Relaxed structures from a DFT study of these cases:
- a C vacancy near the interface of SiO2 on the polar faces of 4H-SiC
- a C vacancy with 4 N in place of 4 Si beside it near the interface of SiO2 on the polar faces of 4H-SiC

They can include metastable forms and reference structures, such as a clean host or a free molecule. Learned potentials proposed many of the starting structures, and made any amorphous part.

A periodic cell (C90H8N4O63Si116, charge +1, net moment 3 μB), relaxed in r2SCAN:
281
Lattice="11.0972 0 0 -0.4268 11.089 0 -0.8096 0.6209 25.9901" pbc="T T T"
C 4.049 4.661 0.52
C 3.158 7.655 0.648
C 4.928 1.657 0.663
C 6.146 6.893 0.723
C 8.266 9.058 0.725
C 10.839 0.142 0.788
C 7.951 1.071 0.762
C 1.873 2.41 0.784
C 10.002 3.08 0.814
C 7.024 3.922 0.803
C 0.961 5.33 0.755
C 9.176 6.099 0.841
C 0.173 8.32 0.834
C 5.294 9.845 0.806
C 2.307 10.592 0.784
Si 3.618 2.924 1.238
Si 2.744 5.882 1.186
Si 5.725 5.161 1.308
Si 7.024 10.351 1.289
Si 1.445 0.689 1.401
Si 6.586 2.206 1.364
Si 0.594 3.606 1.408
Si 8.729 4.349 1.413
Si 7.842 7.353 1.373
Si 4.866 8.115 1.351
Si 1.886 8.849 1.365
Si 9.971 9.531 1.401
Si 4.024 11.072 1.379
Si 9.623 1.394 1.52
Si -0.234 6.616 1.463
C 3.611 2.927 3.179
C 5.717 5.146 3.219
C 2.742 5.873 3.156
C 4.868 8.107 3.244
C 7.023 10.344 3.218
C 1.454 0.697 3.29
C 6.584 2.185 3.258
C 0.611 3.634 3.298
C 8.727 4.388 3.294
C -0.228 6.602 3.323
C 7.864 7.352 3.264
C 1.896 8.837 3.264
C 9.989 9.553 3.293
C 4.025 11.07 3.266
C 9.59 1.417 3.364
Si 5.3 3.421 3.846
Si 2.334 4.154 3.836
Si 4.439 6.379 3.846
Si 6.164 0.463 3.878
Si 3.17 1.209 3.863
Si 8.287 2.663 3.914
Si 10.439 4.873 3.92
Si 7.427 5.627 3.878
Si 1.491 7.104 3.882
Si 9.572 7.835 3.916
Si 6.581 8.607 3.865
Si 3.597 9.342 3.889
Si 0.608 10.056 3.912
Si 8.711 10.78 3.931
Si 0.196 1.92 3.956
C 6.163 0.46 5.779
C 3.168 1.208 5.781
C 0.183 1.916 5.847
C 8.28 2.662 5.805
C 5.3 3.419 5.761
C 2.344 4.146 5.774
C 10.444 4.873 5.807
C 7.429 5.626 5.778
C 4.444 6.39 5.759
C 1.494 7.106 5.791
C 9.576 7.836 5.803
C 6.578 8.608 5.776
C 3.599 9.353 5.794
C 0.613 10.062 5.819
C 8.704 10.783 5.822
Si 3.619 2.909 6.344
Si 1.474 0.695 6.449
Si 9.547 1.418 6.436
Si 6.566 2.177 6.395
Si 0.638 3.645 6.415
Si 8.722 4.389 6.395
Si 5.709 5.154 6.377
Si 2.764 5.87 6.412
Si -0.221 6.609 6.402
Si 7.852 7.362 6.392
Si 4.874 8.121 6.41
Si 1.908 8.839 6.433
Si 9.995 9.561 6.434
Si 6.994 10.319 6.45
Si 4.034 11.08 6.397
C 4.495 0.208 8.314
C 9.505 1.421 8.318
C 6.358 2.162 8.321
N 3.739 2.787 8.258
C 0.702 3.627 8.3
C 8.722 4.363 8.267
C 5.678 5.144 8.267
C 2.774 5.806 8.317
C -0.21 6.611 8.276
C 7.84 7.365 8.268
C 4.86 8.162 8.312
C 1.939 8.857 8.331
C 9.997 9.572 8.319
C 1.501 0.71 8.37
C 6.976 10.34 8.371
C 4.888 1.695 8.511
Si 10.042 3.115 8.882
Si 6.951 3.915 8.86
Si 1.049 5.366 8.944
Si 9.149 6.145 8.858
Si 6.131 6.89 8.92
Si 0.201 8.347 8.937
Si 8.268 9.086 8.948
Si -0.258 0.215 8.951
Si 7.754 0.989 9.031
Si 1.99 2.411 8.995
Si 4.041 4.549 8.969
Si 3.193 7.579 8.958
Si 5.251 9.921 9.016
Si 2.416 10.605 9.008
N 7.054 4.147 10.552
C 10.039 3.111 10.73
C 9.164 6.152 10.702
C 1.034 5.361 10.838
C 6.108 6.832 10.801
C 3.178 7.534 10.847
C 0.187 8.331 10.815
C 8.24 9.072 10.832
C -0.602 11.313 10.825
C 2.092 2.534 10.922
C 3.953 4.421 10.902
C 2.539 10.504 10.939
C 7.809 0.975 10.994
C 5.116 9.864 10.967
Si 8.706 4.388 11.095
Si 1.602 0.708 11.435
Si 5.773 5.037 11.357
Si -0.264 6.589 11.42
Si 7.85 7.301 11.417
Si 10.003 9.573 11.431
Si 9.611 1.444 11.514
Si 0.602 3.647 11.479
Si 2.747 5.814 11.476
Si 4.86 8.055 11.51
Si 1.907 8.783 11.458
Si 6.933 10.293 11.517
N 3.408 3.084 11.568
N 3.957 10.704 11.61
C 6.896 1.788 11.831
C 8.693 4.305 12.814
C 1.463 0.664 13.25
C 3.533 2.935 13.153
C 5.826 5.028 13.205
C 3.994 10.88 13.174
C 6.648 2.05 13.261
C -0.304 6.521 13.312
C 7.883 7.246 13.308
C 1.859 8.756 13.316
C 10.007 9.554 13.291
C 0.542 3.618 13.404
C 2.769 5.836 13.361
C 4.91 8.002 13.435
C 7.012 10.231 13.375
C 9.594 1.44 13.469
Si 5.33 3.33 13.742
Si 3.179 1.125 13.771
Si 10.164 4.779 13.841
Si 7.619 5.409 13.801
Si 6.118 0.346 13.902
Si 8.351 2.856 13.9
Si 4.548 6.233 13.903
Si 1.401 7.04 13.923
Si 9.582 7.802 13.867
Si 0.622 10.03 13.888
Si 0.24 1.868 14.009
Si 2.231 4.173 14.007
Si 6.648 8.486 14.008
Si 3.538 9.155 14.042
Si 8.718 10.763 13.965
C 8.707 4.401 15.147
O 3.052 1.057 15.426
O 5.38 3.443 15.397
H 1.248 7.098 15.372
O 4.819 6.026 15.511
O 9.541 7.938 15.494
O 0.739 10.23 15.52
O 5.472 11.455 15.515
O 1.993 4.417 15.631
O 6.991 8.53 15.634
O 8.725 10.508 15.592
O 0.517 1.669 15.657
O 3.329 8.887 15.661
Si 1.659 0.563 16.167
H 8.702 4.447 16.231
Si 8.49 8.994 16.159
Si 5.173 4.71 16.407
Si 6.162 0.683 17.081
H 10.417 1.663 17.091
Si 2.422 5.04 17.079
O 2.499 6.655 17.077
Si 3.087 8.171 17.119
O 7.41 1.707 17.239
O 3.887 4.405 17.337
O 6.307 5.035 17.506
O 4.847 1.399 17.719
O 8.791 8.946 17.716
O 4.544 8.118 17.798
O 6.049 10.347 17.802
O 1.381 11.48 17.763
O 9.975 1.411 17.912
O 2.063 9.015 18.048
Si 8.574 2.076 18.32
O 1.528 4.512 18.318
O 8.743 3.699 18.434
O 8.976 6.426 18.63
Si 5.601 9.011 18.617
Si 8.43 7.931 18.919
Si 1.514 10.285 18.898
O 6.816 8.016 19.003
Si 4.55 2.143 19.137
Si 5.897 4.936 19.12
O 2.995 2.541 19.316
O 5.491 3.405 19.398
Si 8.714 5.01 19.398
H 4.851 5.878 19.503
O 0.078 10.048 19.597
O 8.119 1.419 19.732
Si 1.886 3.652 19.663
O 7.226 5.177 20.011
O 4.92 9.498 19.987
O 2.546 10.583 20.131
O 0.525 2.947 20.188
O 9.117 8.51 20.248
O 4.993 1.09 20.268
O 9.782 4.806 20.586
Si 4.089 10.695 20.659
Si -0.984 9.673 20.766
O 2.414 4.621 20.882
Si 8.641 1.125 21.232
O 9.217 10.936 21.245
Si -0.535 3.556 21.268
O 9.507 2.422 21.701
O 1.046 6.682 21.764
O -0.193 9.037 22.037
O 7.334 0.898 22.187
Si 1.625 5.22 22.175
O 4.518 10.624 22.224
O 0.371 4.199 22.476
Si 0.205 7.653 22.75
Si 5.607 11.508 23.056
O 9.97 6.832 23.224
O 2.504 5.467 23.519
O 5.191 1.558 23.811
O 1.153 7.939 24.043
O 8.819 4.504 24.134
O 9.748 2.07 24.342
O 4.161 3.724 24.262
O 5.057 6.029 24.326
O 3.932 8.229 24.295
O 6.675 8.27 24.308
O 6.152 10.678 24.325
O 2.609 1.629 24.397
O 2.374 10.155 24.362
O 8.703 10.407 24.359
O -0.012 11.279 24.358
Si 9.588 5.918 24.494
Si 3.67 5.191 24.613
Si 4.083 2.22 24.756
Si 5.31 7.547 24.839
Si 2.432 8.597 24.779
Si 7.309 9.7 24.856
Si 1.487 11.36 24.925
Si 9.619 11.663 24.907
Si 8.783 3.16 25.069
O -0.1 5.692 25.316
O 7.426 2.179 25.354
O 8.557 6.812 25.385
H 0.974 3.04 25.679
H 6.246 4.532 25.697
H -0.658 8.892 25.728
H 4.454 10.479 25.703

A periodic cell (C90H8N4O63Si116, charge -1, net moment 1 μB), relaxed in r2SCAN:
281
Lattice="11.0972 0 0 -0.4268 11.089 0 -0.8096 0.6209 25.9901" pbc="T T T"
C 4.046 4.664 0.52
C 3.155 7.662 0.644
C 4.929 1.661 0.666
C 6.142 6.895 0.726
C 8.263 9.065 0.725
C 10.839 0.15 0.789
C 7.948 1.078 0.766
C 1.872 2.416 0.785
C 9.998 3.087 0.808
C 7.019 3.926 0.805
C 0.959 5.335 0.752
C 9.173 6.104 0.837
C 0.171 8.326 0.83
C 5.292 9.851 0.809
C 2.306 10.599 0.785
Si 2.741 5.889 1.193
Si 3.616 2.928 1.255
Si 5.721 5.162 1.323
Si 7.022 10.357 1.302
Si 1.448 0.698 1.414
Si 6.584 2.211 1.382
Si 0.59 3.612 1.411
Si 8.724 4.354 1.419
Si 7.839 7.357 1.379
Si 4.863 8.12 1.36
Si 1.884 8.857 1.372
Si 9.971 9.537 1.408
Si 4.023 11.078 1.394
Si 9.621 1.401 1.526
Si -0.237 6.621 1.464
C 2.738 5.885 3.145
C 3.606 2.936 3.184
C 5.71 5.145 3.225
C 4.865 8.111 3.244
C 7.024 10.347 3.219
C 1.459 0.707 3.295
C 6.58 2.189 3.267
C 0.601 3.643 3.286
C 8.721 4.392 3.291
C -0.232 6.609 3.316
C 7.861 7.354 3.261
C 1.895 8.847 3.261
C 9.99 9.559 3.29
C 4.024 11.077 3.273
C 9.59 1.423 3.361
Si 2.322 4.169 3.841
Si 6.165 0.465 3.894
Si 3.175 1.223 3.896
Si 8.285 2.666 3.927
Si 5.29 3.42 3.882
Si 10.431 4.88 3.924
Si 7.421 5.628 3.889
Si 4.434 6.38 3.857
Si 1.486 7.114 3.886
Si 9.569 7.841 3.921
Si 6.579 8.609 3.874
Si 3.598 9.347 3.902
Si 0.61 10.067 3.922
Si 8.713 10.786 3.939
Si 0.198 1.93 3.963
C 2.319 4.176 5.737
C 6.174 0.451 5.779
C 3.183 1.228 5.807
C 0.192 1.928 5.84
C 8.284 2.659 5.806
C 5.286 3.407 5.792
C 10.425 4.886 5.8
C 7.42 5.624 5.779
C 4.44 6.385 5.76
C 1.484 7.125 5.782
C 9.571 7.844 5.798
C 6.58 8.604 5.773
C 3.605 9.353 5.796
C 0.617 10.075 5.817
C 8.712 10.786 5.818
Si 9.564 1.42 6.444
Si 6.573 2.161 6.424
Si 3.574 2.956 6.427
Si 0.625 3.668 6.419
Si 8.709 4.387 6.408
Si 5.702 5.139 6.4
Si 2.747 5.886 6.418
Si -0.228 6.619 6.403
Si 7.85 7.358 6.401
Si 4.878 8.111 6.42
Si 1.911 8.853 6.441
Si 10.002 9.568 6.443
Si 4.05 11.081 6.422
Si 1.49 0.711 6.464
Si 7.007 10.312 6.464
N 3.429 3.085 8.182
C 9.571 1.404 8.313
C 6.494 2.058 8.333
C 0.627 3.663 8.294
C 8.692 4.351 8.272
C 5.664 5.102 8.278
C 2.744 5.884 8.314
C -0.224 6.627 8.269
C 7.841 7.349 8.266
C 4.883 8.106 8.31
C 1.948 8.887 8.33
C 10.015 9.575 8.318
C 4.169 11.171 8.323
C 1.541 0.739 8.366
C 7.014 10.307 8.366
C 5.279 1.329 8.758
Si -0.205 0.22 8.948
Si 10.027 3.122 8.88
Si 6.935 3.855 8.879
Si 3.966 4.57 8.934
Si 1.033 5.387 8.934
Si 9.141 6.135 8.856
Si 6.134 6.841 8.922
Si 0.21 8.356 8.935
Si 1.97 2.492 8.955
Si 3.189 7.6 8.954
Si 8.286 9.07 8.966
Si 5.302 9.834 9.025
Si 2.458 10.626 9.004
Si 7.856 0.944 9.053
N 7.044 4.093 10.574
C 10.056 3.124 10.725
C 9.158 6.146 10.696
C 1.036 5.374 10.83
C 6.116 6.813 10.8
C 3.183 7.544 10.844
C 0.184 8.329 10.81
C 8.23 9.081 10.839
C -0.58 11.316 10.819
C 2.08 2.552 10.904
C 3.944 4.437 10.886
C 2.536 10.502 10.926
C 7.897 0.998 10.977
C 5.117 9.842 10.964
Si 8.702 4.377 11.085
Si 5.768 5.018 11.347
Si 1.613 0.722 11.415
Si -0.268 6.59 11.408
Si 7.852 7.316 11.41
Si 1.905 8.787 11.444
Si 9.991 9.578 11.419
Si 9.633 1.458 11.503
Si 0.609 3.658 11.465
Si 2.751 5.823 11.463
Si 4.874 8.048 11.507
N 3.394 3.106 11.553
Si 6.869 10.4 11.559
N 3.922 10.61 11.611
C 6.736 1.325 11.926
C 8.717 4.314 12.802
C 3.546 2.936 13.132
C 3.992 10.868 13.141
C 1.478 0.669 13.238
C 5.831 5.027 13.2
C 6.703 2.092 13.261
C -0.292 6.523 13.302
C 7.895 7.239 13.307
C 1.87 8.757 13.306
C 10.023 9.555 13.285
C 0.555 3.624 13.398
C 2.776 5.84 13.354
C 4.925 8 13.437
C 7.053 10.195 13.402
C 9.614 1.44 13.467
Si 3.199 1.123 13.744
Si 5.357 3.312 13.714
Si 6.142 0.369 13.758
Si 10.176 4.782 13.829
Si 7.63 5.406 13.784
Si 8.358 2.853 13.866
Si 4.558 6.233 13.888
Si 1.411 7.044 13.907
Si 9.594 7.803 13.852
Si 0.635 10.033 13.867
Si 0.252 1.871 13.993
Si 2.248 4.17 13.985
Si 6.671 8.483 14.011
Si 3.554 9.163 14.02
Si 8.729 10.759 13.958
C 8.714 4.397 15.129
O 3.068 1.06 15.408
O 5.382 3.439 15.383
H 1.257 7.101 15.357
O 5.467 11.446 15.432
O 4.81 6.026 15.507
O 9.566 7.935 15.485
O 0.756 10.229 15.507
O 2.013 4.409 15.622
O 8.758 10.509 15.598
O 0.529 1.669 15.651
O 7.014 8.507 15.651
O 3.337 8.884 15.653
Si 1.676 0.565 16.137
Si 8.514 8.992 16.141
H 8.706 4.443 16.213
Si 5.18 4.705 16.379
Si 6.151 0.67 16.982
H 10.397 1.605 17.039
Si 2.439 5.033 17.059
O 2.502 6.647 17.08
Si 3.091 8.164 17.094
O 7.403 1.69 17.206
O 3.905 4.405 17.337
O 6.314 5.038 17.486
O 4.851 1.391 17.673
O 8.825 8.942 17.705
O 1.395 11.476 17.744
O 4.54 8.106 17.799
O 6.035 10.346 17.751
O 9.975 1.408 17.888
O 2.065 9 18.037
Si 8.563 2.055 18.281
O 1.546 4.508 18.309
O 8.729 3.68 18.422
O 8.981 6.412 18.615
Si 5.612 9.015 18.575
Si 8.442 7.924 18.89
Si 1.526 10.281 18.869
O 6.829 8.022 18.973
Si 4.567 2.132 19.088
Si 5.899 4.927 19.089
O 3.014 2.534 19.303
O 5.508 3.391 19.368
Si 8.709 4.994 19.374
H 4.854 5.862 19.492
Si 1.904 3.644 19.645
O 0.094 10.048 19.591
O 8.125 1.403 19.706
O 7.224 5.172 19.992
O 4.955 9.502 19.964
O 2.564 10.573 20.106
O 5.011 1.086 20.229
O 0.541 2.937 20.172
O 9.132 8.49 20.23
O 9.781 4.787 20.563
Si 4.109 10.694 20.625
Si -0.975 9.66 20.745
O 2.422 4.608 20.878
Si 8.643 1.112 21.205
Si -0.529 3.542 21.242
O 9.214 10.915 21.226
O 9.52 2.402 21.678
O 1.05 6.668 21.761
O -0.189 9.025 22.022
O 7.336 0.9 22.168
Si 1.628 5.204 22.169
O 4.524 10.632 22.196
O 0.37 4.185 22.457
Si 0.21 7.645 22.744
Si 5.608 11.512 23.041
O 9.972 6.828 23.218
O 2.501 5.445 23.517
O 5.187 1.557 23.799
O 1.162 7.937 24.031
O 8.818 4.504 24.127
O 9.735 2.072 24.337
O 4.175 3.726 24.266
O 5.044 6.039 24.32
O 3.932 8.243 24.294
O 6.668 8.276 24.312
O 6.155 10.681 24.306
O 2.615 1.633 24.396
O 2.362 10.161 24.356
O 8.702 10.413 24.36
O -0.013 11.295 24.357
Si 9.586 5.919 24.493
Si 3.667 5.188 24.622
Si 4.09 2.221 24.764
Si 5.303 7.552 24.848
Si 2.43 8.604 24.784
Si 7.306 9.706 24.86
Si 1.486 11.37 24.933
Si 9.617 11.671 24.914
Si 8.775 3.164 25.073
O -0.1 5.702 25.308
O 7.416 2.187 25.353
O 8.549 6.81 25.378
H 0.977 3.044 25.68
H 6.237 4.532 25.701
H -0.659 8.901 25.725
H 4.451 10.487 25.706

A periodic cell (C90H8N4O63Si116), relaxed in r2SCAN:
281
Lattice="11.0972 0 0 -0.4268 11.089 0 -0.8096 0.6209 25.9901" pbc="T T T"
C 4.041 4.668 0.514
C 3.15 7.665 0.641
C 4.921 1.664 0.658
C 6.138 6.899 0.72
C 8.258 9.065 0.722
C 10.831 0.151 0.785
C 7.941 1.08 0.76
C 1.863 2.418 0.778
C 9.991 3.088 0.806
C 7.014 3.929 0.799
C 0.953 5.337 0.751
C 9.168 6.106 0.835
C 0.165 8.328 0.829
C 5.286 9.853 0.804
C 2.299 10.601 0.779
Si 3.607 2.932 1.24
Si 2.736 5.891 1.186
Si 5.716 5.166 1.312
Si 7.016 10.358 1.291
Si 1.439 0.699 1.404
Si 6.577 2.214 1.369
Si 0.583 3.613 1.406
Si 8.718 4.356 1.412
Si 7.834 7.359 1.373
Si 4.858 8.122 1.352
Si 1.878 8.859 1.364
Si 9.965 9.539 1.403
Si 4.016 11.081 1.382
Si 9.615 1.402 1.519
Si -0.242 6.623 1.461
C 2.732 5.887 3.145
C 3.596 2.941 3.17
C 5.705 5.15 3.218
C 4.86 8.113 3.24
C 7.018 10.348 3.213
C 1.448 0.709 3.289
C 6.572 2.194 3.258
C 0.594 3.643 3.287
C 8.715 4.394 3.288
C -0.238 6.61 3.317
C 7.856 7.356 3.26
C 1.889 8.848 3.258
C 9.983 9.561 3.289
C 4.016 11.081 3.265
C 9.582 1.423 3.358
Si 2.315 4.17 3.835
Si 4.429 6.384 3.85
Si 6.159 0.467 3.875
Si 3.163 1.23 3.875
Si 8.278 2.668 3.916
Si 5.278 3.426 3.86
Si 10.425 4.881 3.919
Si 7.415 5.63 3.88
Si 1.481 7.116 3.88
Si 9.563 7.842 3.916
Si 6.573 8.611 3.865
Si 3.591 9.35 3.89
Si 0.604 10.068 3.913
Si 8.706 10.788 3.933
Si 0.187 1.929 3.96
C 2.312 4.176 5.739
C 6.166 0.457 5.764
C 3.164 1.239 5.785
C 0.174 1.925 5.849
C 8.271 2.661 5.801
C 5.267 3.42 5.768
C 10.42 4.886 5.8
C 7.415 5.626 5.777
C 4.436 6.391 5.76
C 1.481 7.126 5.782
C 9.567 7.845 5.798
C 6.574 8.606 5.771
C 3.6 9.36 5.788
C 0.612 10.075 5.815
C 8.703 10.786 5.819
Si 9.541 1.418 6.449
Si 6.546 2.179 6.38
Si 3.567 2.957 6.417
Si 0.618 3.665 6.415
Si 8.703 4.387 6.399
Si 5.698 5.141 6.388
Si 2.743 5.886 6.411
Si -0.231 6.618 6.397
Si 7.846 7.359 6.393
Si 4.872 8.119 6.413
Si 1.908 8.855 6.432
Si 9.998 9.568 6.435
Si 4.032 11.101 6.38
Si 1.482 0.71 6.454
Si 6.998 10.312 6.453
N 3.46 3.051 8.188
C 9.528 1.397 8.336
C 6.44 2.059 8.29
C 0.63 3.651 8.296
C 8.691 4.344 8.273
C 5.672 5.086 8.276
C 2.749 5.872 8.314
C -0.222 6.622 8.269
C 7.842 7.345 8.266
C 4.88 8.118 8.312
C 1.954 8.885 8.329
C 10.016 9.572 8.318
C 4.172 11.217 8.277
C 1.549 0.727 8.366
C 7.013 10.286 8.366
Si -0.215 0.216 8.947
C 5.503 1.109 8.894
Si 1.981 2.482 8.949
Si 10.025 3.115 8.878
Si 6.947 3.839 8.885
Si 3.971 4.554 8.928
Si 1.035 5.38 8.93
Si 9.142 6.132 8.85
Si 6.135 6.841 8.916
Si 3.191 7.593 8.949
Si 0.214 8.355 8.929
Si 8.291 9.063 8.947
Si 5.297 9.86 9.05
Si 2.477 10.613 9.012
Si 7.78 0.913 9.095
N 7.048 4.072 10.582
C 10.061 3.132 10.727
C 9.158 6.152 10.694
C 1.039 5.373 10.83
C 6.117 6.805 10.801
C 3.181 7.538 10.843
C 0.185 8.332 10.809
C 8.234 9.09 10.837
C -0.578 11.318 10.823
C 2.086 2.547 10.904
C 3.949 4.429 10.887
C 2.546 10.501 10.934
C 7.894 1.025 11.037
C 5.108 9.833 10.98
Si 8.709 4.383 11.086
Si 5.77 5.008 11.345
Si 1.62 0.722 11.417
Si -0.263 6.591 11.407
Si 7.849 7.307 11.412
Si 1.907 8.782 11.446
Si 10.005 9.582 11.422
Si 9.666 1.478 11.519
Si 0.619 3.659 11.464
Si 2.753 5.817 11.462
Si 4.867 8.029 11.512
Si 6.88 10.327 11.533
N 3.402 3.095 11.553
N 3.929 10.6 11.629
C 6.802 1.393 11.946
C 8.73 4.325 12.805
C 3.547 2.924 13.131
C 1.477 0.665 13.241
C 6.744 2.078 13.226
C 5.844 4.998 13.201
C 3.987 10.859 13.152
C -0.287 6.53 13.301
C 7.894 7.241 13.306
C 1.868 8.755 13.308
C 10.017 9.558 13.286
C 0.562 3.623 13.399
C 2.781 5.833 13.354
C 4.923 7.983 13.44
C 7.027 10.207 13.388
C 9.626 1.446 13.48
Si 5.345 3.292 13.724
Si 6.109 0.34 13.806
Si 3.191 1.116 13.753
Si 10.193 4.795 13.83
Si 7.639 5.407 13.791
Si 8.402 2.879 13.887
Si 4.561 6.212 13.895
Si 1.416 7.041 13.912
Si 9.595 7.804 13.855
Si 0.633 10.031 13.875
Si 0.266 1.873 14.007
Si 2.25 4.168 13.992
Si 6.662 8.475 14.011
Si 3.547 9.143 14.031
Si 8.728 10.765 13.96
C 8.74 4.414 15.136
O 5.926 0.412 15.447
O 3.076 1.045 15.413
O 5.404 3.412 15.382
H 1.262 7.094 15.362
O 4.827 5.999 15.506
O 9.561 7.938 15.485
O 0.751 10.229 15.511
O 2.013 4.407 15.621
O 7.01 8.516 15.643
O 8.739 10.51 15.591
O 0.547 1.673 15.659
O 3.335 8.878 15.657
Si 8.51 8.993 16.147
Si 1.683 0.558 16.152
H 8.734 4.456 16.221
Si 5.191 4.68 16.387
Si 6.169 0.695 17.018
H 10.425 1.64 17.068
Si 2.444 5.023 17.065
O 2.52 6.637 17.076
Si 3.093 8.158 17.107
O 7.425 1.706 17.217
O 3.906 4.378 17.326
O 6.324 5.012 17.489
O 4.863 1.413 17.683
O 8.825 8.949 17.705
O 6.038 10.352 17.744
O 4.547 8.114 17.795
O 1.406 11.468 17.752
O 9.989 1.409 17.899
O 2.061 8.992 18.041
Si 8.584 2.069 18.3
O 1.548 4.503 18.308
O 8.753 3.693 18.426
O 8.99 6.423 18.618
Si 5.616 9.021 18.58
Si 8.447 7.932 18.898
Si 1.528 10.273 18.883
O 6.833 8.026 18.965
Si 4.564 2.14 19.108
Si 5.908 4.929 19.098
O 3.008 2.533 19.309
O 5.5 3.401 19.393
Si 8.723 5.006 19.383
H 4.865 5.877 19.475
O 0.092 10.048 19.593
O 8.129 1.413 19.714
Si 1.899 3.645 19.654
O 7.234 5.177 19.993
O 4.961 9.508 19.964
O 2.568 10.563 20.113
O 5.009 1.084 20.235
O 0.536 2.941 20.177
O 9.127 8.505 20.235
O 9.791 4.802 20.573
Si 4.111 10.691 20.636
Si -0.976 9.669 20.755
O 2.42 4.616 20.877
Si 8.644 1.121 21.217
O 9.22 10.93 21.232
Si -0.528 3.551 21.254
O 9.514 2.416 21.685
O 1.044 6.675 21.758
O -0.19 9.032 22.028
O 7.335 0.903 22.172
Si 1.628 5.215 22.169
O 4.529 10.627 22.203
O 0.375 4.191 22.465
Si 0.206 7.648 22.745
Si 5.608 11.515 23.046
O 9.967 6.832 23.216
O 2.503 5.462 23.513
O 5.182 1.562 23.794
O 1.156 7.937 24.034
O 8.813 4.507 24.125
O 9.731 2.074 24.334
O 4.166 3.73 24.259
O 5.047 6.04 24.318
O 3.927 8.243 24.291
O 6.665 8.28 24.305
O 6.152 10.688 24.314
O 2.607 1.635 24.389
O 2.359 10.162 24.353
O 8.698 10.412 24.355
O -0.019 11.295 24.352
Si 9.58 5.922 24.491
Si 3.667 5.194 24.616
Si 4.081 2.225 24.754
Si 5.301 7.555 24.841
Si 2.426 8.606 24.779
Si 7.304 9.707 24.856
Si 1.48 11.371 24.925
Si 9.611 11.671 24.907
Si 8.77 3.166 25.067
O 7.411 2.189 25.349
O -0.107 5.702 25.309
O 8.545 6.814 25.377
H 0.963 3.046 25.673
H 6.235 4.538 25.695
H -0.667 8.902 25.723
H 4.445 10.487 25.701
